Relaxed structures from a DFT study of these cases:
- bulk polar (Pca21) Hf0.5Zr0.5O2; ordered alloy, stress-free
- bulk bcc Mo; stress-free
- a shorted capacitor of polar (Pca21) Hf0.5Zr0.5O2 (001) between Mo(110) electrodes; 8 cation planes thick, ordered alloy, bcc Mo strained to fit the film, abrupt single-domain model

They can include metastable forms, forms that only their symmetry keeps from distorting, and reference structures, such as a clean host or a free molecule. Many lattices were held, and may come from another functional. Learned potentials proposed many of the starting structures, and made any amorphous part.

A periodic stack of film and electrode (24 Hf, 55 Mo, 97 O and 24 Zr atoms), relaxed in r2SCAN+rVV10 with its third lattice vector free:
200
Lattice="5.2453 0 0 0.0046 15.1053 0 -1.6227 3.8214 31.7082" pbc="T T T"
Hf 5.131 5.001 0.046
O 0.805 1.587 0.577
O 3.415 5.986 0.63
O 3.411 11.03 0.646
O 0.781 11.628 0.733
O 3.482 0.97 0.772
O 0.839 6.598 0.806
O 1.444 3.959 1.083
O 4.035 8.585 1.135
O 4.078 3.603 1.197
O 1.395 9.073 1.152
O 4.034 13.619 1.171
O 1.391 14.112 1.174
Hf 0.194 2.569 2.424
Zr 2.782 4.998 2.45
Zr 2.802 10.042 2.441
Hf 0.187 7.683 2.476
Hf 0.191 12.688 2.46
Zr 2.822 15.009 2.496
O 1.948 1.63 3.134
O 4.584 0.928 3.215
O 4.551 5.983 3.166
O 1.93 6.676 3.207
O 4.572 11.012 3.19
O 1.95 11.724 3.183
O 3.848 3.614 3.697
O 1.2 3.976 3.658
O 3.864 8.653 3.701
O 1.232 9.044 3.713
O 3.89 13.66 3.733
O 1.239 14.06 3.732
Zr 2.478 2.611 4.977
Hf -0.157 4.958 4.965
Zr 2.476 7.657 5.005
Hf -0.151 10 4.992
Zr 2.477 12.685 5.02
Hf -0.141 15.023 5.014
O 3.33 0.895 5.672
O 0.71 1.622 5.696
O 3.342 5.937 5.673
O 0.701 6.656 5.696
O 3.341 10.972 5.691
O 0.711 11.691 5.719
O 4.051 3.587 6.238
O 1.406 3.992 6.22
O 4.052 8.627 6.249
O 1.403 9.028 6.252
O 4.05 13.657 6.268
O 1.407 14.06 6.27
Hf 0.191 2.629 7.51
Zr 2.81 4.965 7.513
Hf 0.187 7.656 7.516
Zr 2.808 10.005 7.529
Hf 0.193 12.702 7.536
Zr 2.815 15.049 7.538
O 1.955 1.666 8.188
O 4.574 5.958 8.22
O 1.956 6.692 8.182
O 4.579 11.002 8.238
O 1.953 11.723 8.221
O 4.594 16.025 8.209
O 3.88 3.591 8.778
O 1.236 4.005 8.774
O 3.881 8.633 8.778
O 1.238 9.03 8.783
O 3.889 13.668 8.793
O 1.244 14.07 8.804
Hf -0.164 4.95 10.045
Zr 2.476 7.638 10.045
Hf -0.141 9.992 10.042
Zr 2.459 2.625 10.058
Zr 2.485 12.7 10.069
Hf -0.15 15.037 10.058
O 0.68 1.653 10.714
O 3.318 5.918 10.715
O 0.683 6.674 10.711
O 3.35 10.975 10.743
O 3.309 15.983 10.686
O 0.721 11.687 10.776
O 4.025 3.58 11.321
O 1.377 4.009 11.317
O 4.051 8.626 11.298
O 1.407 9.024 11.317
O 4.051 13.654 11.323
O 1.406 14.066 11.336
Hf 0.187 7.638 12.55
Hf 0.188 2.635 12.583
Zr 2.81 4.949 12.596
Zr 2.821 9.998 12.563
Hf 0.207 12.704 12.577
Zr 2.82 15.082 12.584
O 1.987 1.723 13.155
O -0.651 5.928 13.232
O 1.964 6.71 13.182
O -0.606 15.968 13.165
O -0.648 10.997 13.317
O 1.98 11.724 13.276
O 3.89 8.622 13.811
O 3.92 13.651 13.844
O 3.889 3.555 13.867
O 1.243 4.025 13.868
O 1.258 9.02 13.867
O 1.255 14.072 13.881
Zr 2.397 2.648 15.137
Hf -0.216 4.926 15.117
Zr 2.445 7.585 15.09
Hf -0.148 9.921 15.071
Zr 2.508 12.756 15.077
Hf -0.193 15.069 15.093
O 3.221 15.938 15.506
O 3.23 5.831 15.633
O 0.594 16.828 15.576
O 0.632 6.677 15.75
O 0.85 11.612 15.818
O 3.496 11.077 15.878
O 3.933 8.587 16.277
O 3.924 3.548 16.448
O 3.99 13.669 16.426
O 1.357 14.077 16.431
O 1.218 4.049 16.455
O 1.356 8.993 16.503
Zr 2.857 10.069 17.547
Hf 0.239 12.665 17.472
Hf 0.116 2.594 17.624
Hf 0.088 7.607 17.59
Zr 2.771 15.178 17.591
Zr 2.746 4.807 17.718
O 2.042 17.036 17.85
O -0.569 15.825 17.898
O 3.875 6.381 18.172
O 1.348 11.131 18.442
O 1.261 6.176 18.512
O -0.809 9.266 18.577
O 3.993 11.894 18.586
Mo 1.909 17.164 20.033
Mo 0.468 10.088 20.14
Mo 2.598 11.741 20.149
Mo -0.599 15.689 20.054
Mo 4.203 3.411 20.217
Mo 1.269 4.751 20.185
Mo 3.819 6.121 20.305
Mo 1.096 7.455 20.294
Mo 3.368 8.769 20.331
Mo -0.287 13.032 20.317
Mo 2.181 14.361 20.255
Mo 2.762 4.037 22.346
Mo -1.069 10.906 22.322
Mo 3.678 13.672 22.335
Mo 0.84 15.083 22.321
Mo 3.247 16.427 22.29
Mo 0.404 17.774 22.3
Mo -0.056 5.426 22.383
Mo 2.323 6.781 22.408
Mo -0.542 8.175 22.423
Mo 1.821 9.579 22.359
Mo 1.258 12.275 22.362
Mo -1.037 3.364 24.506
Mo 1.34 4.72 24.54
Mo -0.1 12.987 24.511
Mo 2.276 14.366 24.522
Mo -0.586 15.724 24.49
Mo 1.815 17.1 24.496
Mo 3.734 6.091 24.582
Mo 0.895 7.483 24.564
Mo 3.266 8.866 24.552
Mo 0.38 10.241 24.572
Mo 2.758 11.611 24.55
Mo 2.748 4.047 26.728
Mo -0.095 5.436 26.743
Mo -0.59 8.144 26.726
Mo 1.794 9.522 26.744
Mo 1.327 12.311 26.749
Mo 0.845 15.025 26.665
Mo 3.261 16.414 26.672
Mo 0.384 17.762 26.678
Mo 2.285 6.759 26.759
Mo -1.035 10.965 26.759
Mo 3.7 13.668 26.752
Mo 1.792 16.987 28.72
Mo -0.953 18.511 28.731
Mo 3.302 8.859 28.824
Mo 0.492 10.183 28.764
Mo 2.261 14.44 28.814
Mo 0.803 7.354 28.928
Mo -0.086 13.174 28.948
Mo -0.655 15.697 28.937
Mo 1.378 4.626 28.976
Mo 3.564 5.942 29.005
Mo 2.743 11.496 28.979
O -0.284 8.815 30.185
O 2.518 7.541 30.317
O 1.772 13.006 30.309
O -0.898 17.281 30.447
O -0.975 12.162 30.513
O 1.694 18.136 30.479
Zr 0.828 11.477 31.632
Zr 0.808 16.529 31.637
Hf 3.445 18.809 31.616
Zr 0.966 6.358 31.689
Hf 3.459 13.824 31.651

A periodic stack of film and electrode (24 Hf, 55 Mo, 97 O and 24 Zr atoms), relaxed in r2SCAN+rVV10 with its third lattice vector free:
200
Lattice="5.2453 0 0 0.0046 15.1053 0 2.4076 2.2274 31.7459" pbc="T T T"
Hf 5.163 15.055 0.023
Hf 5.022 5.024 0.106
O 3.446 0.933 0.647
O 0.825 11.672 0.55
O 3.356 6.024 0.673
O 0.839 1.568 0.793
O 0.769 6.66 0.768
O 3.505 11.051 0.77
O 1.384 4.027 1.079
O 1.474 14.033 1.063
O 4.018 3.547 1.22
O 4.032 8.604 1.166
O 1.385 9.119 1.173
O 4.103 13.667 1.186
Hf 0.21 12.63 2.405
Hf 0.191 2.605 2.484
Zr 2.765 4.996 2.477
Hf 5.432 7.681 2.482
Zr 2.835 9.987 2.494
Zr 2.799 15.039 2.451
O 1.961 11.704 3.133
O 4.555 0.935 3.182
O 1.947 1.628 3.2
O 4.559 5.963 3.155
O 1.93 6.687 3.206
O 4.599 11.001 3.22
O 3.852 3.618 3.731
O 1.218 3.998 3.69
O 3.888 8.625 3.738
O 1.248 9.04 3.738
O 3.859 13.672 3.699
O 1.206 14.041 3.653
Zr 2.478 2.606 5.013
Hf 5.082 4.959 4.991
Zr 2.466 7.651 5.031
Hf 5.104 9.989 5.023
Zr 2.485 12.68 4.981
Hf 5.097 15.014 4.976
O 3.342 0.892 5.676
O 0.696 1.618 5.689
O 3.332 5.93 5.676
O 0.692 6.663 5.705
O 3.337 10.968 5.683
O 0.721 11.686 5.711
O 1.396 3.993 6.24
O 4.055 13.649 6.243
O 1.413 14.058 6.224
O 4.046 3.588 6.259
O 4.043 8.623 6.275
O 1.397 9.026 6.274
Hf 5.431 2.621 7.521
Zr 2.804 4.961 7.533
Hf 5.428 7.655 7.541
Zr 2.807 10.004 7.544
Hf 5.44 12.7 7.519
Zr 2.816 15.04 7.525
O 4.585 0.912 8.209
O 1.959 1.662 8.175
O 4.574 5.951 8.22
O 1.955 6.695 8.189
O 4.58 11.001 8.237
O 1.947 11.718 8.221
O 3.881 3.586 8.786
O 1.234 3.999 8.781
O 3.878 8.632 8.8
O 1.237 9.032 8.797
O 3.888 13.658 8.781
O 1.241 14.067 8.776
Zr 2.462 2.616 10.06
Hf 5.083 4.95 10.054
Zr 2.466 7.637 10.065
Hf 5.098 9.99 10.056
Zr 2.484 12.693 10.064
Hf 5.094 15.029 10.051
O 3.306 0.869 10.679
O 5.926 1.647 10.708
O 3.31 5.91 10.702
O 5.919 6.683 10.715
O 3.35 10.974 10.759
O 5.966 11.676 10.789
O 4.026 3.577 11.318
O 1.381 4.005 11.315
O 4.043 8.627 11.328
O 1.395 9.027 11.327
O 4.05 13.647 11.324
O 1.404 14.059 11.304
Hf 5.437 2.637 12.579
Zr 2.811 4.954 12.595
Hf 5.431 7.653 12.578
Zr 2.808 9.983 12.584
Hf 5.452 12.701 12.585
Zr 2.813 15.066 12.579
O 1.99 1.712 13.161
O 4.602 5.926 13.205
O 1.976 6.732 13.168
O 4.634 15.976 13.165
O 1.967 11.707 13.285
O 4.548 11.033 13.397
O 1.271 14.065 13.817
O 3.9 3.562 13.85
O 1.249 4.027 13.854
O 3.885 8.634 13.863
O 1.244 9.046 13.875
O 3.925 13.66 13.857
Zr 2.426 2.659 15.124
Hf 5.049 4.958 15.107
Zr 2.427 7.581 15.098
Hf 5.074 9.944 15.131
Zr 2.561 12.673 15.088
Hf 5.096 15.061 15.058
O 5.887 1.698 15.598
O 3.223 5.831 15.593
O 3.28 15.97 15.557
O 5.862 6.712 15.695
O 6.125 11.596 15.817
O 3.578 11.129 16.096
O 1.42 14.035 16.273
O 3.961 3.551 16.415
O 1.256 4.069 16.42
O 3.935 8.606 16.379
O 1.334 8.983 16.467
O 4.045 13.714 16.47
Hf 5.552 12.708 17.467
Zr 2.787 15.184 17.547
Hf 5.408 2.637 17.597
Hf 5.344 7.688 17.65
Zr 2.796 4.817 17.685
Zr 2.765 9.893 17.664
O 2.08 1.963 17.868
O 4.677 15.913 17.975
O 4.15 6.184 18.078
O 1.507 6.355 18.421
O 1.818 11.541 18.386
O 6.515 14.086 18.71
Mo 2.09 2.32 20.009
Mo 6.03 10.403 20.043
Mo 6.637 7.724 20.133
Mo 3.13 11.873 20.143
Mo 4.811 16.001 20.094
Mo 4.418 3.594 20.193
Mo 6.743 4.961 20.153
Mo 4.083 6.34 20.198
Mo 3.766 9.07 20.154
Mo 5.355 13.218 20.332
Mo 2.518 14.612 20.347
Mo 5.931 2.906 22.296
Mo 3.046 4.271 22.315
Mo 5.478 5.668 22.304
Mo 2.626 7.028 22.286
Mo 5.05 8.407 22.299
Mo 2.167 9.804 22.27
Mo 4.554 11.137 22.293
Mo 6.91 12.505 22.332
Mo 6.383 15.322 22.336
Mo 3.525 16.668 22.319
Mo 4.018 13.909 22.362
Mo 2.099 2.233 24.511
Mo 4.499 3.605 24.491
Mo 6.894 4.975 24.495
Mo 4.05 6.336 24.474
Mo 6.451 7.732 24.453
Mo 3.582 9.085 24.476
Mo 5.968 10.467 24.466
Mo 3.097 11.843 24.492
Mo 5.459 13.221 24.507
Mo 2.566 14.594 24.543
Mo 4.949 15.974 24.507
Mo 5.039 8.377 26.608
Mo 4.553 11.156 26.645
Mo 5.898 2.879 26.683
Mo 3.076 4.27 26.696
Mo 5.502 5.653 26.658
Mo 2.627 7.007 26.712
Mo 2.169 9.752 26.662
Mo 6.881 12.517 26.716
Mo 4.017 13.926 26.715
Mo 6.392 15.233 26.738
Mo 3.518 16.634 26.7
Mo 3.167 11.883 28.708
Mo 7.271 2.177 28.79
Mo 4.456 3.63 28.835
Mo 4.084 6.373 28.752
Mo 6.412 7.703 28.811
Mo 3.636 9.206 28.829
Mo 5.892 10.331 28.754
Mo 4.84 15.866 28.902
Mo 6.78 4.789 28.956
Mo 5.485 13.099 28.953
Mo 2.422 14.453 28.984
O 3.006 7.663 30.043
O 3.715 2.178 30.173
O 3.438 4.985 30.151
O 6.52 16.047 30.346
O 6.081 6.246 30.434
O 3.139 10.665 30.452
O 5.751 11.514 30.496
Hf 7.478 12.203 31.612
Zr 4.937 4.808 31.676
Zr 4.832 9.969 31.676
Zr 5.024 14.829 31.681
